Relaxed structures from a DFT study of Si on Ga's site at the threading edge (a-type) dislocation in GaN (P63mc)

They can include metastable forms and reference structures, such as a clean host or a free molecule. Learned potentials proposed many of the starting structures, and made any amorphous part.

The defect in the dipole's cell (Ga339N340Si), relaxed in r2SCAN:
680
Lattice="27.1054 0 -0.0001 1.511 27.6512 -0.0001 0 0 10.3674" pbc="T T T"
Ga 19.522 7.015 0
Ga 22.72 7.037 0
Ga 17.978 9.819 0.006
Ga 21.074 9.772 0.008
Ga 14.91 9.947 0.004
Ga 24.161 9.863 0.006
Ga 27.195 10.046 0.004
Ga 11.895 10.132 0.001
Ga 19.536 12.549 0.02
Ga 22.563 12.57 0.02
Ga 16.496 12.697 0.012
Ga 25.589 12.767 0.011
Ga 13.502 12.897 0.003
Ga 1.444 13.057 0.002
Ga 10.527 13.125 0
Ga 18.06 15.445 0.019
Ga 24.012 15.488 0.02
Ga 15.091 15.665 0.003
Ga 26.969 15.767 0.003
Ga 12.087 15.864 0.002
Ga 2.889 15.973 0.002
Ga 9.049 16.015 0.001
Ga 5.967 16.055 0
Ga 19.642 18.079 0.017
Ga 22.42 18.096 0.018
Ga 16.731 18.423 0.009
Ga 25.328 18.483 0.009
Ga 13.702 18.607 0.004
Ga 1.269 18.684 0.004
Ga 10.625 18.747 0.002
Ga 4.376 18.795 0.001
Ga 7.507 18.815 0.001
Ga 18.849 21.103 0.002
Ga 23.211 21.125 0.001
Ga 15.573 21.289 -0.001
Ga 26.501 21.335 -0.001
Ga 21.031 23.695 0.005
Ga 17.527 23.893 0.002
Ga 24.544 23.911 0.002
Ga 26.138 26.664 -0.001
N 21.037 15.292 1.76
N 24.167 9.87 1.949
N 11.879 10.149 1.945
N 27.208 10.059 1.946
N 3.033 10.379 1.924
N 8.943 10.421 1.924
N 5.987 10.652 1.9
N 19.531 12.567 1.945
N 22.568 12.588 1.945
N 25.578 12.78 1.948
N 13.512 12.919 1.947
N 1.433 13.069 1.94
N 10.534 13.138 1.938
N 4.436 13.294 1.93
N 7.526 13.316 1.929
N 18.053 15.433 1.944
N 24.016 15.475 1.943
N 15.092 15.684 1.947
N 26.965 15.781 1.944
N 12.092 15.88 1.944
N 2.881 15.989 1.94
N 9.059 16.031 1.94
N 5.968 16.068 1.939
N 19.572 18.097 1.92
N 22.487 18.115 1.92
N 16.696 18.437 1.946
N 25.361 18.494 1.944
N 13.687 18.62 1.946
N 1.282 18.693 1.944
N 4.381 18.799 1.945
N 7.51 18.82 1.945
N 10.624 18.756 1.945
N 18.592 21.144 1.931
N 23.461 21.164 1.931
N 15.492 21.297 1.95
N 26.578 21.338 1.949
N 19.521 1.534 1.962
N 16.193 1.591 1.963
N 22.857 1.577 1.962
N 12.82 1.748 1.962
N 26.248 1.728 1.961
N 2.558 1.911 1.964
N 9.423 1.926 1.964
N 5.994 2.088 1.971
N 17.882 4.284 1.959
N 21.164 4.27 1.959
N 24.471 4.34 1.959
N 14.588 4.377 1.959
N 0.727 4.499 1.961
N 11.245 4.538 1.962
N 4.165 4.709 1.97
N 7.82 4.728 1.97
N 19.524 7.017 1.955
N 22.732 7.038 1.955
N 16.325 7.083 1.955
N 13.122 7.218 1.955
N 25.952 7.152 1.955
N 2.09 7.365 1.952
N 9.894 7.417 1.952
N 5.211 7.798 1.95
N 6.78 7.809 1.951
N 17.98 9.827 1.95
N 21.077 9.788 1.952
N 14.908 9.961 1.95
N 16.507 12.71 1.951
N 12.316 21.446 1.951
N 2.677 21.481 1.951
N 5.898 21.549 1.951
N 9.114 21.536 1.952
N 21.031 23.633 1.98
N 17.514 23.88 1.967
N 24.556 23.895 1.966
N 14.137 24.06 1.959
N 27.955 24.079 1.959
N 4.197 24.221 1.958
N 10.808 24.209 1.958
N 7.507 24.267 1.958
N 19.351 26.46 1.968
N 22.714 26.46 1.968
N 15.941 26.636 1.963
N 26.139 26.635 1.963
N 2.441 26.813 1.961
N 12.555 26.814 1.961
N 5.83 26.967 1.963
N 9.18 26.967 1.963
Ga 19.915 19.934 2.506
Ga 22.141 19.95 2.505
Ga 17.85 0.674 2.589
Ga 21.192 0.672 2.589
Ga 14.472 0.827 2.59
Ga 24.584 0.823 2.59
Ga 0.887 1 2.591
Ga 11.085 1.004 2.59
Ga 4.307 1.171 2.588
Ga 7.68 1.173 2.588
Ga 16.217 3.438 2.59
Ga 19.52 3.381 2.59
Ga 22.83 3.423 2.59
Ga 12.882 3.589 2.59
Ga 26.185 3.565 2.59
Ga 2.482 3.751 2.594
Ga 9.499 3.769 2.593
Ga 5.995 3.966 2.595
Ga 17.908 6.123 2.593
Ga 21.135 6.107 2.593
Ga 14.686 6.218 2.591
Ga 24.374 6.177 2.592
Ga 0.528 6.332 2.59
Ga 11.449 6.377 2.589
Ga 3.818 6.529 2.591
Ga 8.175 6.552 2.591
Ga 19.518 8.848 2.599
Ga 16.401 8.919 2.597
Ga 22.651 8.868 2.599
Ga 25.757 8.982 2.598
Ga 13.323 9.058 2.596
Ga 1.701 9.186 2.597
Ga 10.291 9.246 2.595
Ga 4.611 9.552 2.589
Ga 7.378 9.57 2.588
Ga 17.976 11.65 2.605
Ga 21.057 11.603 2.61
Ga 24.134 11.691 2.604
Ga 14.942 11.799 2.598
Ga 27.154 11.895 2.596
Ga 11.945 11.998 2.593
Ga 3.008 12.197 2.593
Ga 8.973 12.241 2.591
Ga 5.988 12.406 2.591
Ga 19.511 14.378 2.576
Ga 22.575 14.399 2.576
Ga 16.497 14.539 2.603
Ga 25.584 14.606 2.602
Ga 13.525 14.766 2.593
Ga 1.437 14.898 2.593
Ga 10.53 14.969 2.591
Ga 4.446 15.098 2.593
Ga 7.507 15.12 2.592
Ga 21.036 17.089 2.565
Ga 18.049 17.253 2.606
Ga 24.021 17.295 2.605
Ga 15.127 17.534 2.595
Ga 26.94 17.62 2.595
Ga 12.114 17.719 2.592
Ga 2.862 17.813 2.593
Ga 5.952 17.891 2.592
Ga 9.052 17.856 2.592
Ga 16.981 20.267 2.591
Ga 25.083 20.317 2.59
Ga 13.857 20.456 2.587
Ga 28.223 20.52 2.588
Ga 4.307 20.629 2.588
Ga 10.691 20.589 2.588
Ga 7.504 20.651 2.588
Ga 19.16 22.916 2.591
Ga 22.905 22.934 2.59
Ga 15.761 23.123 2.584
Ga 26.318 23.159 2.585
Ga 2.562 23.313 2.586
Ga 12.432 23.281 2.586
Ga 5.864 23.385 2.587
Ga 9.144 23.373 2.587
Ga 21.031 25.545 2.586
Ga 17.6 25.719 2.588
Ga 24.471 25.731 2.588
Ga 14.206 25.897 2.588
Ga 27.885 25.913 2.589
Ga 4.167 26.063 2.588
Ga 7.505 26.112 2.587
Ga 10.837 26.053 2.588
N 17.913 6.132 4.546
N 21.128 6.118 4.546
N 14.712 6.221 4.544
N 24.347 6.186 4.545
N 0.445 6.327 4.54
N 11.535 6.367 4.54
N 3.56 6.493 4.52
N 8.438 6.513 4.52
N 19.517 8.849 4.543
N 16.406 8.913 4.541
N 22.643 8.869 4.542
N 13.343 9.045 4.538
N 25.738 8.975 4.538
N 1.66 9.17 4.532
N 10.334 9.226 4.532
N 4.538 9.54 4.501
N 7.453 9.557 4.501
N 17.974 11.64 4.543
N 21.056 11.602 4.547
N 24.135 11.682 4.542
N 14.94 11.785 4.539
N 27.156 11.883 4.536
N 11.944 11.98 4.536
N 3.002 12.193 4.524
N 8.979 12.236 4.523
N 5.989 12.372 4.511
N 19.511 14.357 4.504
N 22.576 14.378 4.504
N 16.5 14.529 4.541
N 25.583 14.598 4.539
N 13.522 14.748 4.538
N 1.439 14.889 4.533
N 10.525 14.958 4.533
N 4.451 15.082 4.528
N 7.5 15.103 4.528
N 21.038 17.001 4.475
N 18.085 17.243 4.532
N 23.989 17.286 4.531
N 15.15 17.516 4.54
N 26.918 17.608 4.538
N 12.121 17.707 4.539
N 2.854 17.803 4.537
N 9.049 17.846 4.537
N 5.948 17.883 4.536
N 17.133 20.246 4.547
N 24.934 20.299 4.546
N 13.906 20.448 4.547
N 28.177 20.517 4.546
N 4.293 20.631 4.544
N 10.703 20.587 4.545
N 7.502 20.652 4.544
N 5.862 23.398 4.549
N 9.144 23.384 4.549
N 17.847 0.698 4.556
N 21.196 0.698 4.556
N 14.473 0.851 4.553
N 24.583 0.852 4.553
N 0.885 1.03 4.555
N 11.087 1.028 4.555
N 4.311 1.205 4.559
N 7.676 1.204 4.559
N 19.52 3.399 4.551
N 22.828 3.445 4.551
N 16.219 3.457 4.551
N 12.891 3.605 4.551
N 26.175 3.587 4.551
N 2.467 3.768 4.558
N 9.515 3.781 4.558
N 5.995 4.029 4.571
N 20.245 19.846 4.555
N 21.815 19.857 4.555
N 19.206 22.931 4.563
N 22.861 22.95 4.562
N 15.782 23.126 4.554
N 26.298 23.167 4.553
N 2.554 23.327 4.55
N 12.439 23.29 4.551
N 21.032 25.575 4.563
N 17.604 25.737 4.556
N 24.467 25.753 4.556
N 14.208 25.917 4.553
N 27.881 25.938 4.553
N 4.169 26.089 4.553
N 7.505 26.132 4.553
N 10.834 26.076 4.554
Ga 4.885 7.713 5.085
Ga 7.111 7.73 5.085
Ga 16.189 1.613 5.18
Ga 19.521 1.553 5.18
Ga 22.859 1.602 5.18
Ga 12.821 1.769 5.18
Ga 26.247 1.753 5.181
Ga 2.554 1.935 5.181
Ga 9.427 1.946 5.18
Ga 5.995 2.121 5.178
Ga 17.882 4.292 5.18
Ga 21.162 4.28 5.181
Ga 14.593 4.386 5.178
Ga 24.465 4.353 5.179
Ga 0.709 4.508 5.176
Ga 11.264 4.544 5.175
Ga 4.121 4.732 5.182
Ga 7.867 4.75 5.182
Ga 19.522 7.013 5.184
Ga 22.72 7.035 5.183
Ga 16.334 7.077 5.182
Ga 25.91 7.146 5.18
Ga 13.166 7.21 5.178
Ga 1.946 7.351 5.179
Ga 10.043 7.401 5.178
Ga 17.974 9.809 5.19
Ga 21.074 9.771 5.191
Ga 14.909 9.945 5.186
Ga 24.165 9.852 5.191
Ga 27.196 10.044 5.187
Ga 11.895 10.132 5.184
Ga 3.013 10.375 5.179
Ga 8.969 10.416 5.178
Ga 5.99 10.574 5.167
Ga 19.519 12.552 5.192
Ga 22.579 12.573 5.192
Ga 16.492 12.694 5.19
Ga 25.592 12.765 5.19
Ga 13.499 12.898 5.186
Ga 1.446 13.058 5.185
Ga 10.526 13.125 5.183
Ga 4.453 13.266 5.182
Ga 7.514 13.287 5.182
Ga 21.038 15.259 5.186
Ga 18.056 15.422 5.189
Ga 24.015 15.466 5.189
Ga 15.079 15.668 5.189
Ga 26.981 15.77 5.189
Ga 12.081 15.865 5.186
Ga 2.895 15.974 5.186
Ga 9.047 16.016 5.185
Ga 5.969 16.056 5.184
Ga 19.65 18.09 5.187
Ga 22.412 18.106 5.188
Ga 16.729 18.423 5.192
Ga 25.331 18.483 5.193
Ga 13.7 18.608 5.187
Ga 1.271 18.685 5.188
Ga 10.623 18.748 5.186
Ga 4.377 18.796 5.185
Ga 7.507 18.816 5.184
Ga 18.846 21.115 5.187
Ga 23.214 21.137 5.186
Ga 15.573 21.29 5.183
Ga 26.502 21.336 5.182
Ga 12.338 21.449 5.182
Ga 2.655 21.49 5.182
Ga 9.117 21.543 5.182
Ga 5.892 21.558 5.182
Ga 21.031 23.698 5.187
Ga 17.526 23.897 5.186
Ga 24.545 23.915 5.186
Ga 14.143 24.078 5.182
Ga 27.948 24.102 5.182
Ga 4.197 24.244 5.181
Ga 10.808 24.228 5.181
Ga 7.506 24.285 5.181
Ga 19.346 26.492 5.18
Ga 22.719 26.494 5.18
Ga 15.941 26.662 5.182
Ga 26.139 26.665 5.183
Ga 2.442 26.842 5.181
Ga 12.554 26.839 5.181
Ga 5.834 26.994 5.18
Ga 9.176 26.992 5.18
N 19.521 1.534 7.145
N 16.193 1.591 7.146
N 22.857 1.577 7.146
N 12.82 1.748 7.146
N 26.248 1.728 7.145
N 2.558 1.911 7.148
N 9.423 1.926 7.148
N 17.882 4.284 7.142
N 21.164 4.27 7.142
N 24.471 4.34 7.143
N 14.588 4.377 7.143
N 0.727 4.499 7.145
N 11.245 4.538 7.146
N 19.525 7.018 7.139
N 22.732 7.039 7.139
N 16.325 7.082 7.139
N 13.122 7.218 7.139
N 25.952 7.152 7.139
N 2.09 7.364 7.136
N 9.894 7.416 7.136
N 5.211 7.798 7.134
N 6.78 7.809 7.135
N 17.98 9.827 7.136
N 21.077 9.788 7.135
N 24.167 9.869 7.135
N 14.908 9.96 7.134
N 11.879 10.149 7.129
N 27.209 10.058 7.129
N 3.034 10.378 7.108
N 8.943 10.421 7.107
N 5.987 10.652 7.083
N 19.528 12.579 7.138
N 22.571 12.6 7.138
N 16.504 12.708 7.131
N 25.581 12.778 7.128
N 13.511 12.919 7.13
N 1.434 13.069 7.123
N 10.534 13.138 7.122
N 4.436 13.294 7.113
N 7.526 13.316 7.113
N 21.037 15.294 7.104
N 18.058 15.423 7.132
N 24.011 15.465 7.13
N 15.091 15.685 7.134
N 26.966 15.782 7.13
N 12.092 15.88 7.128
N 2.882 15.989 7.125
N 9.059 16.031 7.124
N 5.968 16.068 7.124
N 19.582 18.09 7.109
N 22.477 18.107 7.109
N 16.695 18.438 7.129
N 25.361 18.494 7.128
N 13.687 18.62 7.13
N 1.282 18.693 7.128
N 4.381 18.8 7.129
N 7.51 18.82 7.129
N 10.624 18.756 7.129
N 18.591 21.144 7.117
N 23.462 21.164 7.117
N 15.492 21.297 7.134
N 26.578 21.338 7.133
N 12.316 21.446 7.135
N 2.677 21.481 7.135
N 5.898 21.549 7.135
N 9.114 21.536 7.135
N 14.137 24.06 7.143
N 27.955 24.079 7.143
N 4.197 24.221 7.142
N 10.808 24.209 7.142
N 7.507 24.267 7.142
N 15.942 26.636 7.147
N 26.139 26.635 7.147
N 2.441 26.813 7.145
N 12.555 26.814 7.145
N 5.83 26.967 7.147
N 9.18 26.967 7.147
N 5.994 2.088 7.155
N 4.165 4.709 7.153
N 7.82 4.728 7.154
N 21.031 23.633 7.163
N 17.514 23.88 7.151
N 24.556 23.894 7.151
N 19.351 26.46 7.151
N 22.714 26.46 7.151
Ga 19.915 19.93 7.68
Ga 22.141 19.946 7.679
Ga 17.85 0.673 7.772
Ga 21.192 0.672 7.772
Ga 14.473 0.827 7.773
Ga 24.584 0.823 7.774
Ga 0.887 1 7.774
Ga 11.085 1.004 7.774
Ga 4.307 1.171 7.772
Ga 7.68 1.173 7.772
Ga 16.217 3.438 7.773
Ga 19.52 3.381 7.774
Ga 22.83 3.423 7.774
Ga 12.882 3.589 7.773
Ga 26.184 3.565 7.774
Ga 2.482 3.751 7.778
Ga 9.499 3.768 7.777
Ga 5.995 3.966 7.779
Ga 17.908 6.123 7.776
Ga 21.135 6.107 7.777
Ga 14.686 6.218 7.775
Ga 24.374 6.177 7.776
Ga 0.528 6.332 7.774
Ga 11.449 6.377 7.773
Ga 3.818 6.529 7.775
Ga 8.175 6.552 7.775
Ga 19.519 8.849 7.782
Ga 16.401 8.919 7.781
Ga 22.65 8.869 7.782
Ga 25.757 8.983 7.782
Ga 13.322 9.057 7.779
Ga 1.701 9.185 7.78
Ga 10.291 9.246 7.779
Ga 4.611 9.552 7.772
Ga 7.378 9.57 7.771
Ga 21.057 11.607 7.78
Ga 17.976 11.652 7.781
Ga 24.134 11.694 7.781
Ga 14.941 11.798 7.78
Ga 27.155 11.895 7.779
Ga 11.945 11.998 7.776
Ga 3.009 12.197 7.776
Ga 8.973 12.24 7.774
Ga 5.988 12.406 7.774
Ga 19.521 14.386 7.784
Ga 22.565 14.406 7.783
Ga 16.498 14.536 7.778
Ga 25.584 14.603 7.776
Ga 13.525 14.765 7.776
Ga 1.437 14.898 7.777
Ga 10.53 14.969 7.775
Ga 4.446 15.098 7.777
Ga 7.507 15.12 7.776
Ga 21.036 17.076 7.772
Ga 18.05 17.249 7.772
Ga 24.021 17.29 7.772
Ga 15.127 17.534 7.779
Ga 26.939 17.62 7.779
Ga 12.114 17.719 7.776
Ga 2.862 17.814 7.777
Ga 5.952 17.891 7.776
Ga 9.052 17.856 7.776
Ga 16.98 20.267 7.774
Ga 25.083 20.316 7.774
Ga 13.857 20.456 7.771
Ga 28.223 20.52 7.771
Ga 4.307 20.629 7.772
Ga 10.691 20.589 7.772
Ga 7.504 20.651 7.772
Ga 19.16 22.914 7.775
Ga 22.904 22.932 7.774
Ga 15.761 23.122 7.768
Ga 26.318 23.159 7.768
Ga 2.562 23.313 7.77
Ga 12.432 23.281 7.77
Ga 5.864 23.385 7.771
Ga 9.144 23.373 7.771
Ga 21.031 25.544 7.77
Ga 17.6 25.718 7.772
Ga 24.471 25.73 7.772
Ga 14.206 25.897 7.772
Ga 27.885 25.912 7.772
Ga 4.167 26.063 7.772
Ga 7.505 26.112 7.771
Ga 10.837 26.053 7.771
N 17.847 0.697 9.74
N 21.195 0.698 9.74
N 14.473 0.85 9.737
N 24.583 0.851 9.737
N 0.884 1.03 9.738
N 11.087 1.028 9.739
N 4.311 1.205 9.743
N 7.676 1.204 9.743
N 19.52 3.4 9.735
N 22.828 3.446 9.735
N 16.219 3.457 9.735
N 12.892 3.605 9.735
N 26.174 3.587 9.735
N 2.466 3.768 9.742
N 9.515 3.781 9.742
N 17.914 6.134 9.73
N 21.128 6.121 9.73
N 14.714 6.224 9.728
N 24.347 6.188 9.728
N 0.443 6.33 9.724
N 11.536 6.367 9.724
N 3.559 6.493 9.704
N 8.438 6.513 9.704
N 16.411 8.921 9.725
N 19.517 8.854 9.727
N 22.642 8.873 9.726
N 13.345 9.046 9.722
N 25.733 8.983 9.722
N 1.659 9.171 9.716
N 10.335 9.226 9.716
N 4.538 9.54 9.684
N 7.453 9.557 9.684
N 21.056 11.605 9.72
N 17.988 11.665 9.723
N 24.12 11.706 9.722
N 14.947 11.789 9.723
N 27.149 11.887 9.72
N 11.947 11.98 9.72
N 3 12.194 9.707
N 8.98 12.236 9.707
N 5.988 12.372 9.695
N 16.533 14.529 9.72
N 25.551 14.597 9.719
N 13.533 14.747 9.722
N 1.428 14.887 9.717
N 10.529 14.958 9.717
N 4.447 15.082 9.712
N 7.5 15.103 9.712
N 21.037 16.889 9.742
N 18.091 17.245 9.703
N 23.982 17.288 9.702
N 15.156 17.514 9.724
N 26.913 17.606 9.722
N 12.124 17.706 9.723
N 2.852 17.802 9.72
N 9.05 17.846 9.721
N 5.947 17.882 9.72
N 20.246 19.809 9.731
N 21.813 19.821 9.73
N 17.134 20.244 9.731
N 24.933 20.297 9.73
N 13.907 20.446 9.731
N 28.175 20.515 9.73
N 4.292 20.63 9.728
N 10.704 20.586 9.729
N 7.502 20.652 9.727
N 19.21 22.92 9.747
N 22.857 22.94 9.747
N 15.783 23.124 9.738
N 26.297 23.165 9.737
N 2.554 23.326 9.734
N 12.44 23.29 9.734
N 5.862 23.397 9.732
N 9.145 23.383 9.733
N 21.032 25.572 9.747
N 17.606 25.734 9.74
N 24.465 25.75 9.74
N 14.209 25.917 9.737
N 27.881 25.937 9.737
N 4.168 26.089 9.737
N 7.505 26.132 9.736
N 10.834 26.075 9.737
N 5.995 4.029 9.754
N 19.628 14.43 9.768
N 22.459 14.448 9.768
Ga 4.885 7.713 10.269
Ga 7.111 7.73 10.269
Ga 16.19 1.613 10.364
Ga 19.521 1.553 10.364
Ga 22.859 1.603 10.364
Ga 12.821 1.769 10.364
Ga 26.246 1.754 10.364
Ga 2.554 1.935 10.364
Ga 9.427 1.946 10.364
Ga 5.995 2.121 10.361
Ga 17.882 4.294 10.364
Ga 21.162 4.281 10.364
Ga 14.594 4.387 10.362
Ga 24.465 4.354 10.363
Ga 0.708 4.509 10.36
Ga 11.264 4.544 10.359
Ga 4.12 4.733 10.365
Ga 7.867 4.751 10.366
Ga 16.336 7.081 10.366
Ga 13.167 7.211 10.362
Ga 25.908 7.151 10.364
Ga 1.945 7.352 10.363
Ga 10.043 7.401 10.362
Ga 3.013 10.375 10.363
Ga 8.969 10.416 10.362
Ga 5.99 10.574 10.35
Ga 4.452 13.265 10.366
Ga 7.514 13.286 10.366
Si 21.039 15.269 10.361
Ga 12.339 21.448 10.366
Ga 2.654 21.489 10.366
Ga 9.117 21.542 10.366
Ga 5.892 21.558 10.366
Ga 14.143 24.078 10.365
Ga 27.948 24.101 10.366
Ga 4.196 24.243 10.364
Ga 10.808 24.228 10.364
Ga 7.506 24.285 10.364
Ga 19.346 26.491 10.364
Ga 22.718 26.493 10.364
Ga 15.942 26.66 10.366
Ga 2.441 26.842 10.365
Ga 12.554 26.839 10.365
Ga 5.834 26.994 10.364
Ga 9.176 26.992 10.363
